Relaxed structures from a DFT study of a Si dangling bond (backed by two O and one Si) near the interface of SiO2 on Si(110)

They can include metastable forms and reference structures, such as a clean host or a free molecule. Learned potentials proposed many of the starting structures, and made any amorphous part.

A reaction's end (H8O74Si152), relaxed in HSE06:
234
Lattice="10.8886 0 0 0 11.5491 0 -0.1241 0.8352 31.0585" pbc="T T T"
Si 1.513 0.311 0.644
Si 1.521 4.086 0.553
Si 7.927 2.158 0.66
Si 2.861 6.04 0.697
Si 7.956 6.08 0.661
Si 1.439 7.896 0.684
Si 2.729 9.862 0.735
Si 2.911 2.198 0.796
Si 8.059 9.928 0.82
Si 6.621 0.212 0.857
Si 6.674 4.13 0.875
Si 6.683 8.032 0.874
Si 0.027 4.112 2.447
Si 0.013 0.293 2.509
Si 9.506 2.195 2.456
Si 9.521 6.037 2.463
Si -0.008 7.955 2.557
Si 9.541 9.905 2.627
Si 4.07 6.037 2.712
Si 3.996 9.88 2.718
Si 5.345 0.246 2.786
Si 4.06 2.206 2.81
Si 5.402 4.119 2.804
Si 5.381 7.99 2.791
Si 1.296 0.277 4.515
Si 8.186 2.191 4.463
Si 1.289 4.124 4.48
Si 8.192 6.039 4.465
Si 1.298 7.96 4.535
Si 6.823 0.266 4.588
Si 2.635 2.203 4.628
Si 6.841 4.118 4.611
Si 2.653 6.04 4.565
Si 6.833 7.966 4.607
Si 2.635 9.893 4.595
Si 8.184 9.895 4.562
Si 9.504 2.192 6.423
Si 10.851 4.122 6.427
Si 9.501 6.047 6.43
Si 5.426 0.272 6.483
Si 10.857 0.27 6.458
Si 4.061 2.199 6.495
Si 5.434 4.119 6.493
Si 4.061 6.039 6.461
Si 5.427 7.965 6.495
Si 10.858 7.964 6.472
Si 4.06 9.893 6.476
Si 9.511 9.892 6.492
Si 1.343 4.12 8.349
Si 1.35 0.269 8.373
Si 6.778 0.27 8.401
Si 2.705 2.197 8.405
Si 8.138 2.194 8.351
Si 6.782 4.12 8.408
Si 2.709 6.042 8.383
Si 8.135 6.048 8.355
Si 1.351 7.966 8.383
Si 6.775 7.969 8.419
Si 2.711 9.892 8.405
Si 8.135 9.892 8.398
Si 4.061 2.195 10.322
Si 9.51 2.192 10.265
Si -0.024 4.124 10.267
Si 5.421 4.12 10.323
Si 4.066 6.046 10.307
Si 9.508 6.05 10.268
Si -0.012 7.969 10.306
Si 5.424 7.971 10.346
Si 4.064 9.892 10.335
Si 9.515 9.889 10.302
Si -0.018 11.815 10.292
Si 5.42 11.818 10.319
Si 2.683 2.193 12.221
Si 8.146 2.19 12.185
Si 1.337 4.129 12.189
Si 6.795 4.122 12.226
Si 2.704 6.05 12.218
Si 8.152 6.051 12.192
Si 1.343 7.973 12.242
Si 8.165 9.891 12.225
Si 1.337 11.809 12.222
Si 6.796 11.805 12.221
Si 6.793 7.98 12.268
Si 2.705 9.894 12.261
Si 4.078 2.177 14.106
Si 9.532 2.186 14.078
Si -0.021 4.12 14.105
Si 5.415 4.109 14.133
Si 4.091 6.067 14.12
Si 9.51 6.059 14.104
Si -0.015 11.809 14.147
Si 5.425 11.816 14.13
Si -0.01 7.972 14.174
Si 5.426 7.991 14.202
Si 4.045 9.898 14.21
Si 9.507 9.884 14.157
Si 1.473 4.099 15.923
Si 2.783 2.158 16.046
Si 8.218 2.193 16.002
Si 6.803 4.089 16.023
Si 8.082 6.05 15.965
Si 2.721 6.063 16.011
Si 8.087 9.902 16.038
Si 6.795 11.85 16.033
Si 1.306 7.964 16.14
Si 1.334 11.845 16.082
Si 6.713 7.984 16.188
Si 2.675 9.895 16.158
Si 0.183 4.18 17.816
Si 9.518 5.935 17.777
Si 9.641 2.326 17.897
Si 4.049 5.964 17.938
Si 9.429 9.964 17.937
Si 4.142 2.177 17.981
Si 5.482 4.1 17.973
Si 10.683 7.961 17.982
Si -0.037 11.825 18.014
Si 5.474 11.791 17.975
Si 3.995 9.985 18.142
Si 5.275 7.935 18.152
O 8.619 2.761 19.118
O 8.607 5.51 19.093
H 3.247 2.192 19.174
O 1.024 4.291 19.245
O 3.138 5.871 19.301
O 8.551 10.097 19.332
O 6.435 11.688 19.308
O 6.393 4.123 19.355
O 0.876 11.641 19.372
O 3.157 10.344 19.528
O 6.051 7.66 19.598
Si 7.975 4.139 19.678
Si 1.911 5.292 20.16
Si 7.441 10.836 20.235
Si 0.294 7.923 20.266
Si 1.776 10.685 20.323
O 1.038 6.536 20.683
O 1.09 9.272 20.657
H 9.853 7.943 20.895
Si 6.094 8.183 21.119
O 6.68 9.687 21.08
O 8.306 4.143 21.236
O 8.084 11.879 21.288
O 2.458 4.508 21.453
O 1.919 11.453 21.73
O 4.623 8.254 21.805
O 6.949 7.193 22.1
O 4.915 3.956 22.328
O 3.046 2.095 22.353
Si 3.321 3.675 22.505
Si 8.701 4.592 22.709
Si 7.684 0.824 22.772
O 6.591 2.004 22.752
O 9.155 6.161 22.816
Si 2.045 0.97 22.936
O 0.567 7.783 23.147
O 9.935 3.723 23.249
H -0.049 7.042 23.164
Si 6.053 3.397 23.347
Si 8.05 7.266 23.3
H 1.421 7.392 23.339
O 0.67 1.683 23.413
Si 4.444 8.368 23.41
O 7.326 4.377 23.55
O 8.389 8.85 23.452
O 8.999 1.282 23.559
O 6.999 11.157 23.551
O 3.216 9.321 23.779
Si 10.181 2.287 23.967
O 2.922 4.053 24.039
O 4.067 6.896 23.999
O 5.823 8.915 24.062
H 0.532 9.205 24.155
Si 7.225 9.72 24.204
O 2.658 11.797 24.25
O 0.805 9.975 24.693
O 5.323 3.251 24.793
Si 2.376 10.286 24.78
O 7.806 6.831 24.857
Si 3.889 3.793 25.324
Si 3.6 6.697 25.544
O 10.101 2.531 25.573
O 1.994 6.915 25.653
O 7.606 9.954 25.751
O 10.268 7.096 25.954
O 9.012 4.855 26.134
O 4.027 5.229 26.066
Si 8.781 6.453 26.101
H 6.649 0.715 26.289
O 3.253 2.693 26.3
O 2.903 10.072 26.304
O 4.345 7.848 26.376
Si 0.794 7.036 26.733
Si 9.452 3.429 26.754
Si 6.782 10.898 26.792
O 5.343 10.242 27.004
Si 4.077 9.281 27.082
O 8.105 7.026 27.446
O 8.14 2.779 27.454
O 1.388 1.304 27.601
Si 2.658 2.286 27.733
O 0.896 5.785 27.726
O 1.012 8.318 27.673
O 10.49 3.605 27.984
O 7.511 10.896 28.23
O 9.89 12.027 28.387
O 2.183 3.634 28.496
O 9.7 9.429 28.531
O 3.759 1.501 28.622
Si 0.804 4.466 28.62
O 3.856 8.886 28.639
O 7.385 4.942 28.739
Si 7.462 3.348 28.811
Si 7.4 6.539 28.807
Si 0.567 12.115 28.776
O 5.94 2.841 28.896
O 5.889 7.116 28.885
Si 0.375 9.18 28.86
O 1.134 10.608 28.939
Si 8.948 10.811 28.905
Si 4.748 7.981 29.647
Si 4.804 2.06 29.717
O 8.31 2.916 30.132
O 8.275 6.979 30.11
O 0.704 1.319 30.203
O 0.565 4.836 30.175
O 0.504 8.501 30.318
O 3.748 6.992 30.448
O 8.834 10.885 30.508
O 5.514 0.894 30.579
O 3.994 3.03 30.722
O 5.511 8.975 30.662
H 3.549 10.701 30.655
H 5.589 5.02 30.805

A reaction's end (H8O74Si152), relaxed in HSE06:
234
Lattice="10.8886 0 0 0 11.5491 0 -0.1241 0.8352 31.0585" pbc="T T T"
Si 1.508 0.306 0.642
Si 1.517 4.088 0.553
Si 7.926 2.156 0.654
Si 2.86 6.037 0.701
Si 7.956 6.077 0.661
Si 1.436 7.893 0.684
Si 2.728 9.859 0.73
Si 2.904 2.196 0.791
Si 8.057 9.927 0.827
Si 6.619 0.212 0.854
Si 6.674 4.128 0.873
Si 6.683 8.029 0.878
Si 9.507 2.193 2.449
Si 0.028 4.11 2.446
Si 0.014 0.291 2.509
Si 9.523 6.035 2.461
Si -0.005 7.953 2.559
Si 9.543 9.903 2.629
Si 4.072 6.036 2.712
Si 3.998 9.877 2.711
Si 5.345 0.245 2.783
Si 4.058 2.204 2.804
Si 5.402 4.116 2.801
Si 5.383 7.988 2.793
Si 1.302 0.275 4.512
Si 8.191 2.189 4.457
Si 1.293 4.121 4.477
Si 8.196 6.037 4.463
Si 1.304 7.959 4.532
Si 6.827 0.264 4.582
Si 2.64 2.201 4.625
Si 6.846 4.116 4.604
Si 2.657 6.038 4.564
Si 6.838 7.964 4.606
Si 2.641 9.891 4.59
Si 8.188 9.893 4.562
Si 9.512 2.19 6.416
Si 10.859 4.12 6.424
Si 9.509 6.045 6.426
Si -0.024 0.269 6.454
Si 5.435 0.27 6.478
Si 4.07 2.197 6.488
Si 5.443 4.117 6.487
Si 4.071 6.037 6.455
Si -0.024 7.963 6.468
Si 5.436 7.963 6.493
Si 4.07 9.892 6.468
Si 9.518 9.891 6.489
Si 8.15 2.192 8.343
Si 1.355 4.118 8.342
Si 1.363 0.266 8.365
Si 6.79 0.268 8.394
Si 2.716 2.195 8.397
Si 6.794 4.118 8.399
Si 2.721 6.04 8.376
Si 8.146 6.046 8.352
Si 1.364 7.965 8.374
Si 6.786 7.967 8.416
Si 2.723 9.89 8.396
Si 8.146 9.891 8.394
Si 4.076 2.193 10.312
Si 9.527 2.19 10.255
Si -0.009 4.122 10.261
Si 5.436 4.119 10.312
Si 4.08 6.044 10.297
Si 9.524 6.05 10.262
Si 0.005 7.968 10.295
Si 5.439 7.969 10.344
Si 4.079 9.89 10.325
Si 9.531 9.887 10.295
Si -0.003 11.813 10.283
Si 5.434 11.816 10.311
Si 2.699 2.192 12.212
Si 8.165 2.188 12.172
Si 1.353 4.128 12.184
Si 6.819 4.122 12.208
Si 2.721 6.048 12.207
Si 8.173 6.051 12.188
Si 1.361 7.971 12.228
Si 2.724 9.893 12.25
Si 8.184 9.888 12.219
Si 1.355 11.806 12.211
Si 6.818 11.803 12.209
Si 6.812 7.977 12.265
Si 4.111 2.177 14.084
Si 9.55 2.182 14.065
Si -0.007 4.117 14.099
Si 5.444 4.109 14.11
Si 4.116 6.062 14.102
Si 9.527 6.06 14.106
Si 0.002 11.807 14.134
Si 5.455 11.815 14.119
Si 0.011 7.972 14.158
Si 5.447 7.989 14.2
Si 4.075 9.9 14.192
Si 9.524 9.88 14.153
Si 1.496 4.086 15.907
Si 2.82 2.16 16.018
Si 8.244 2.188 15.992
Si 6.834 4.085 15.995
Si 2.738 6.049 15.983
Si 8.096 6.058 15.971
Si 8.105 9.893 16.039
Si 6.819 11.845 16.029
Si 1.35 7.967 16.104
Si 2.704 9.902 16.132
Si 1.374 11.852 16.051
Si 6.711 7.985 16.203
Si 0.209 4.171 17.799
Si 9.563 5.922 17.76
Si 9.674 2.313 17.881
Si 5.519 4.092 17.937
Si 4.06 5.932 17.907
Si 10.731 7.966 17.928
Si 9.479 9.993 17.919
Si 4.165 2.181 17.96
Si 0.017 11.836 17.979
Si 5.49 11.793 17.968
Si 3.999 9.997 18.128
Si 5.219 7.928 18.161
H 7.95 7.875 18.471
H 3.262 2.211 19.148
O 8.66 2.708 19.125
O 8.715 5.438 19.103
H 8.227 7.829 19.161
O 6.445 4.115 19.306
O 0.997 4.322 19.254
O 3.177 5.787 19.28
O 8.637 10.259 19.312
O 6.429 11.7 19.313
O 0.899 11.655 19.359
O 3.168 10.36 19.518
Si 8.018 4.092 19.668
O 5.848 7.614 19.665
Si 1.935 5.286 20.159
Si 0.375 7.927 20.185
Si 7.465 10.865 20.224
Si 1.789 10.699 20.316
O 1.15 6.591 20.688
O 1.107 9.281 20.653
O 9.797 7.891 20.882
O 6.723 9.66 21.009
Si 6.028 8.212 21.145
O 8.279 4.101 21.241
H 9.628 7.061 21.348
O 8.053 11.899 21.314
O 2.434 4.479 21.451
O 1.917 11.454 21.731
O 4.578 8.376 21.853
O 6.858 7.217 22.145
O 4.884 3.957 22.343
O 3.033 2.086 22.384
Si 3.293 3.671 22.521
Si 8.658 4.573 22.712
Si 7.645 0.826 22.798
O 6.542 1.995 22.784
O 9.074 6.156 22.778
Si 2.014 0.967 22.942
O 9.899 3.725 23.266
Si 7.99 7.262 23.318
O 0.629 1.677 23.393
Si 6.013 3.395 23.367
Si 4.392 8.396 23.456
O 8.338 8.839 23.507
O 8.954 1.289 23.595
O 7.292 4.367 23.562
O 6.962 11.149 23.561
O 3.137 9.305 23.845
Si 10.153 2.287 23.975
O 2.884 4.053 24.049
O 4.068 6.901 24.011
O 5.763 8.948 24.13
Si 7.179 9.726 24.243
O 2.599 11.794 24.272
H 0.324 9.22 24.667
O 0.728 10.085 24.724
O 5.287 3.268 24.816
Si 2.325 10.297 24.826
O 7.777 6.794 24.868
Si 3.847 3.802 25.336
Si 3.555 6.705 25.538
O 10.103 2.528 25.583
O 1.95 6.942 25.639
O 7.578 9.981 25.783
O 10.247 7.137 25.932
O 3.964 5.238 26.079
Si 8.774 6.452 26.102
O 9.043 4.863 26.151
H 6.599 0.731 26.333
O 3.222 2.69 26.308
O 2.85 10.073 26.347
O 4.292 7.849 26.393
Si 0.766 7.024 26.731
Si 9.451 3.424 26.763
Si 6.74 10.911 26.825
O 5.303 10.244 27.022
Si 4.039 9.279 27.105
O 8.124 2.785 27.443
O 8.107 7.027 27.45
O 1.372 1.294 27.61
Si 2.639 2.28 27.743
O 0.854 5.756 27.698
O 0.977 8.297 27.687
O 10.474 3.577 28.009
O 7.478 10.899 28.26
O 9.869 12.021 28.385
O 2.167 3.628 28.509
O 9.672 9.425 28.535
O 3.745 1.496 28.627
Si 0.785 4.455 28.625
O 7.369 4.944 28.734
O 3.833 8.882 28.663
Si 7.448 3.349 28.804
Si 7.394 6.54 28.808
Si 0.545 12.107 28.781
O 5.928 2.838 28.887
O 5.886 7.125 28.882
Si 0.346 9.171 28.871
O 1.108 10.597 28.942
Si 8.926 10.81 28.914
Si 4.796 2.058 29.715
Si 4.743 7.977 29.656
O 8.298 2.915 30.123
O 8.272 6.975 30.109
O 0.684 1.31 30.208
O 0.557 4.852 30.174
O 0.482 8.495 30.329
O 3.753 6.978 30.456
O 8.835 10.884 30.517
O 5.511 0.895 30.576
H 3.543 10.7 30.646
O 3.99 3.031 30.721
O 5.507 8.972 30.669
H 5.591 5.019 30.801
